Relaxed structures: F-43m YNiSb(110) on P4/nmm LaCuOSe(100)

4 cells of YNiSb(110) on 3 of LaCuOSe(100), with [1-10] along [001]; the film is strained by −2.0% and −3.9% in the plane and +2.0% along its normal. The learned potential PET-MAD placed the film on the substrate, for up to three pairs of terminations. DFT then relaxed up to 6 Å on each side of the interface, with the rest of the substrate held and the rest of the film rigid, and the same atoms of each slab alone.

The interface (27 Cu, 27 La, 40 Ni, 27 O, 40 Sb, 27 Se and 40 Y atoms), relaxed in r2SCAN+rVV10:
228
Lattice="0 8.7482 0 -12.1277 0 0 0 0 53.76" pbc="T T F"
O -12.126 3.959 7.32
O -8.083 3.959 7.32
O -4.041 3.959 7.32
Se -10.101 7.376 7.256
Se -6.059 7.376 7.256
Se -2.016 7.376 7.256
La -10.105 2.94 7.499
La -6.062 2.94 7.499
La -2.02 2.94 7.499
Cu -12.121 8.452 7.848
Cu -8.078 8.452 7.848
Cu -4.035 8.452 7.848
La -8.084 5.516 9.186
La -4.042 5.516 9.186
La 0.001 5.516 9.186
O -10.106 4.322 9.285
O -6.063 4.322 9.285
O -2.021 4.322 9.285
Cu -10.1 8.581 9.443
Cu -6.057 8.581 9.443
Cu -2.015 8.581 9.443
Se -12.123 1.455 9.493
Se -8.08 1.455 9.493
Se -4.037 1.455 9.493
O -8.084 4.395 11.335
O -4.042 4.395 11.335
O 0.001 4.395 11.335
La -10.106 3.161 11.414
La -6.063 3.161 11.414
La -2.021 3.161 11.414
Se -10.103 7.193 11.418
Se -6.061 7.193 11.418
Se -2.018 7.193 11.418
Cu -12.123 8.653 11.436
Cu -8.08 8.653 11.436
Cu -4.038 8.653 11.436
Cu -10.106 0 13.398
Cu -6.064 0 13.398
Cu -2.021 0 13.398
Se -8.085 1.47 13.398
Se -4.043 1.47 13.398
Se 0 1.47 13.398
O -10.106 4.374 13.398
O -6.064 4.374 13.398
O -2.021 4.374 13.398
La -8.085 5.61 13.398
La -4.043 5.61 13.398
La 0 5.61 13.398
Cu -8.085 0 15.419
Cu -4.043 0 15.419
Cu 0 0 15.419
La -10.106 3.139 15.419
La -6.064 3.139 15.419
La -2.021 3.139 15.419
O -8.085 4.374 15.419
O -4.043 4.374 15.419
O 0 4.374 15.419
Se -10.106 7.278 15.419
Se -6.064 7.278 15.419
Se -2.021 7.278 15.419
Cu -10.106 0 17.441
Cu -6.064 0 17.441
Cu -2.021 0 17.441
Se -8.085 1.47 17.441
Se -4.043 1.47 17.441
Se 0 1.47 17.441
O -10.106 4.374 17.441
O -6.064 4.374 17.441
O -2.021 4.374 17.441
La -8.085 5.61 17.441
La -4.043 5.61 17.441
La 0 5.61 17.441
Cu -12.11 8.659 19.328
Se -6.051 7.269 19.396
Cu -8.071 0.012 19.493
Cu -4.056 0.035 19.499
La -6.077 3.149 19.474
La -2.025 3.145 19.465
La -10.1 3.152 19.452
O -8.078 4.39 19.469
O -4.044 4.383 19.463
O -0.019 4.383 19.503
Se -10.076 7.244 19.46
Se -2.05 7.27 19.482
Cu -6.067 0.041 21.355
Se -0.014 1.269 21.402
La -4.02 5.648 21.443
Cu -10.015 8.711 21.412
Se -8.027 1.52 21.494
Se -4.069 1.573 21.523
O -10.081 4.383 21.459
O -6.036 4.379 21.532
O -2.1 4.374 21.531
La -8.135 5.62 21.522
Cu -2.183 8.691 21.505
La -0.013 5.58 21.578
Se -6.049 7.115 23.122
O -12.098 4.002 23.162
La -10.174 2.903 23.343
Cu -4.254 8.721 23.319
La -1.91 2.959 23.448
Cu -0.229 0.003 23.463
La -6.138 3.366 23.605
Se -2.207 7.354 23.643
Se -9.609 7.657 23.633
O -8.332 4.369 23.724
Cu -7.435 0.302 23.776
O -3.798 4.061 24.184
Ni -11.262 7.424 25.267
Ni -5.318 7.524 25.285
Y -8.944 5.398 25.625
Y -3.023 5.459 25.834
Sb -6.073 1.032 25.941
Sb -0.035 1.032 25.889
Ni -4.296 2.992 25.913
Sb -12.094 5.124 25.947
Y -3.041 0.462 26.027
Y -9.167 0.558 26.119
Ni -10.507 3.057 26.115
Sb -5.984 5.231 26.209
Sb -2.838 3.037 28.124
Y -11.838 7.407 28.087
Ni -7.411 0.878 28.246
Sb -8.88 3.081 28.161
Y -5.755 7.471 28.169
Ni -1.364 0.856 28.25
Y -5.84 3.047 28.301
Y -11.927 3.053 28.303
Ni -7.43 5.24 28.31
Ni -1.361 5.221 28.259
Sb -8.825 7.377 28.38
Sb -2.742 7.386 28.406
Sb -11.939 0.83 30.503
Sb -5.872 0.847 30.529
Y -8.898 0.884 30.525
Y -2.826 0.893 30.527
Ni -10.457 3.045 30.547
Ni -4.386 3.045 30.54
Y -2.84 5.189 30.544
Sb -11.953 5.258 30.515
Sb -5.886 5.258 30.525
Ni -10.436 7.418 30.536
Y -8.912 5.204 30.56
Ni -4.36 7.42 30.565
Ni -7.397 0.858 32.805
Ni -1.333 0.858 32.805
Y -11.922 3.045 32.806
Sb -8.905 3.045 32.804
Y -5.858 3.045 32.806
Sb -2.842 3.045 32.804
Ni -7.397 5.232 32.805
Ni -1.333 5.232 32.805
Y -11.922 7.42 32.806
Sb -8.905 7.419 32.804
Y -5.858 7.42 32.806
Sb -2.842 7.419 32.804
Sb -11.937 0.858 35.08
Y -8.89 0.858 35.082
Sb -5.873 0.858 35.08
Y -2.826 0.858 35.082
Ni -10.429 3.045 35.081
Ni -4.365 3.045 35.081
Sb -11.937 5.232 35.08
Y -8.89 5.233 35.082
Sb -5.873 5.232 35.08
Y -2.826 5.233 35.082
Ni -10.429 7.419 35.081
Ni -4.365 7.419 35.081
Ni -7.397 0.858 37.357
Ni -1.333 0.858 37.357
Y -11.922 3.045 37.358
Sb -8.905 3.045 37.356
Y -5.858 3.045 37.358
Sb -2.842 3.045 37.356
Ni -7.397 5.232 37.357
Ni -1.333 5.232 37.357
Y -11.922 7.42 37.358
Sb -8.905 7.419 37.356
Y -5.858 7.42 37.358
Sb -2.842 7.419 37.356
Sb -11.937 0.858 39.632
Y -8.89 0.858 39.634
Sb -5.873 0.858 39.632
Y -2.826 0.858 39.634
Ni -10.429 3.045 39.633
Ni -4.365 3.045 39.633
Sb -11.937 5.232 39.632
Y -8.89 5.233 39.634
Sb -5.873 5.232 39.632
Y -2.826 5.233 39.634
Ni -10.429 7.419 39.633
Ni -4.365 7.419 39.633
Ni -7.397 0.858 41.909
Ni -1.333 0.858 41.909
Y -11.922 3.045 41.91
Sb -8.905 3.045 41.908
Y -5.858 3.045 41.91
Sb -2.842 3.045 41.908
Ni -7.397 5.232 41.909
Ni -1.333 5.232 41.909
Y -11.922 7.42 41.91
Sb -8.905 7.419 41.908
Y -5.858 7.42 41.91
Sb -2.842 7.419 41.908
Sb -11.928 0.858 44.192
Y -8.893 0.857 44.17
Sb -5.864 0.858 44.192
Y -2.829 0.857 44.17
Ni -10.452 3.044 44.178
Ni -4.388 3.044 44.178
Sb -11.928 5.232 44.192
Y -8.893 5.231 44.17
Sb -5.864 5.232 44.192
Y -2.829 5.231 44.17
Ni -10.452 7.418 44.178
Ni -4.388 7.418 44.178
Ni -7.466 0.856 46.281
Ni -1.402 0.856 46.281
Ni -7.466 5.23 46.281
Ni -1.402 5.23 46.281
Y -11.883 3.046 46.478
Sb -8.86 3.041 46.529
Y -5.819 3.046 46.478
Sb -2.796 3.041 46.529
Y -11.883 7.42 46.478
Sb -8.86 7.416 46.529
Y -5.819 7.42 46.478
Sb -2.796 7.416 46.529

The strained slab of F-43m YNiSb(110) alone (40 Ni, 40 Sb and 40 Y atoms), relaxed in r2SCAN+rVV10:
120
Lattice="0 8.7482 0 -12.1277 0 0 0 0 34.56" pbc="T T F"
Sb -11.971 0.886 6.929
Sb -5.907 0.886 6.929
Sb -11.971 5.261 6.929
Sb -5.907 5.261 6.929
Y -8.928 0.886 7.039
Y -2.864 0.886 7.039
Y -8.928 5.261 7.039
Y -2.864 5.261 7.039
Ni -10.515 3.073 7.239
Ni -4.451 3.073 7.239
Ni -10.515 7.447 7.239
Ni -4.451 7.447 7.239
Ni -7.498 0.887 9.319
Ni -1.434 0.887 9.319
Y -11.961 3.074 9.308
Sb -8.93 3.074 9.294
Y -5.897 3.074 9.308
Sb -2.866 3.074 9.294
Ni -7.498 5.261 9.319
Ni -1.434 5.261 9.319
Y -11.961 7.448 9.308
Sb -8.93 7.448 9.294
Y -5.897 7.448 9.308
Sb -2.866 7.448 9.294
Sb -11.988 0.887 11.587
Y -8.944 0.887 11.581
Sb -5.924 0.887 11.587
Y -2.88 0.887 11.581
Ni -10.475 3.074 11.596
Ni -4.411 3.074 11.596
Sb -11.988 5.261 11.587
Y -8.944 5.261 11.581
Sb -5.924 5.261 11.587
Y -2.88 5.261 11.581
Ni -10.475 7.448 11.596
Ni -4.411 7.448 11.596
Ni -7.442 0.887 13.858
Ni -1.378 0.887 13.858
Y -11.968 3.074 13.858
Sb -8.951 3.074 13.857
Y -5.904 3.074 13.858
Sb -2.887 3.074 13.857
Ni -7.442 5.261 13.858
Ni -1.378 5.261 13.858
Y -11.968 7.449 13.858
Sb -8.951 7.448 13.857
Y -5.904 7.449 13.858
Sb -2.887 7.448 13.857
Sb -11.983 0.886 16.133
Y -8.936 0.887 16.134
Sb -5.919 0.886 16.133
Y -2.872 0.887 16.134
Ni -10.474 3.074 16.134
Ni -4.41 3.074 16.134
Sb -11.983 5.261 16.133
Y -8.936 5.261 16.134
Sb -5.919 5.261 16.133
Y -2.872 5.261 16.134
Ni -10.474 7.448 16.134
Ni -4.41 7.448 16.134
Ni -7.442 0.887 18.41
Ni -1.378 0.887 18.41
Y -11.968 3.074 18.411
Sb -8.951 3.074 18.409
Y -5.904 3.074 18.411
Sb -2.887 3.074 18.409
Ni -7.442 5.261 18.41
Ni -1.378 5.261 18.41
Y -11.968 7.449 18.411
Sb -8.951 7.448 18.409
Y -5.904 7.449 18.411
Sb -2.887 7.448 18.409
Sb -11.983 0.886 20.685
Y -8.936 0.887 20.687
Sb -5.919 0.886 20.685
Y -2.872 0.887 20.687
Ni -10.474 3.074 20.686
Ni -4.41 3.074 20.686
Sb -11.983 5.261 20.685
Y -8.936 5.261 20.687
Sb -5.919 5.261 20.685
Y -2.872 5.261 20.687
Ni -10.474 7.448 20.686
Ni -4.41 7.448 20.686
Ni -7.442 0.887 22.962
Ni -1.378 0.887 22.962
Y -11.968 3.074 22.963
Sb -8.951 3.074 22.961
Y -5.904 3.074 22.963
Sb -2.887 3.074 22.961
Ni -7.442 5.261 22.962
Ni -1.378 5.261 22.962
Y -11.968 7.449 22.963
Sb -8.951 7.448 22.961
Y -5.904 7.449 22.963
Sb -2.887 7.448 22.961
Sb -11.973 0.886 25.244
Y -8.938 0.886 25.223
Sb -5.909 0.886 25.244
Y -2.875 0.886 25.223
Ni -10.498 3.072 25.23
Ni -4.434 3.072 25.23
Sb -11.973 5.261 25.244
Y -8.938 5.26 25.223
Sb -5.909 5.261 25.244
Y -2.875 5.26 25.223
Ni -10.498 7.447 25.23
Ni -4.434 7.447 25.23
Ni -7.511 0.885 27.334
Ni -1.447 0.885 27.334
Ni -7.511 5.259 27.334
Ni -1.447 5.259 27.334
Y -11.928 3.075 27.531
Y -5.865 3.075 27.531
Y -11.928 7.449 27.531
Y -5.865 7.449 27.531
Sb -8.905 3.07 27.582
Sb -2.842 3.07 27.582
Sb -8.905 7.444 27.582
Sb -2.842 7.444 27.582
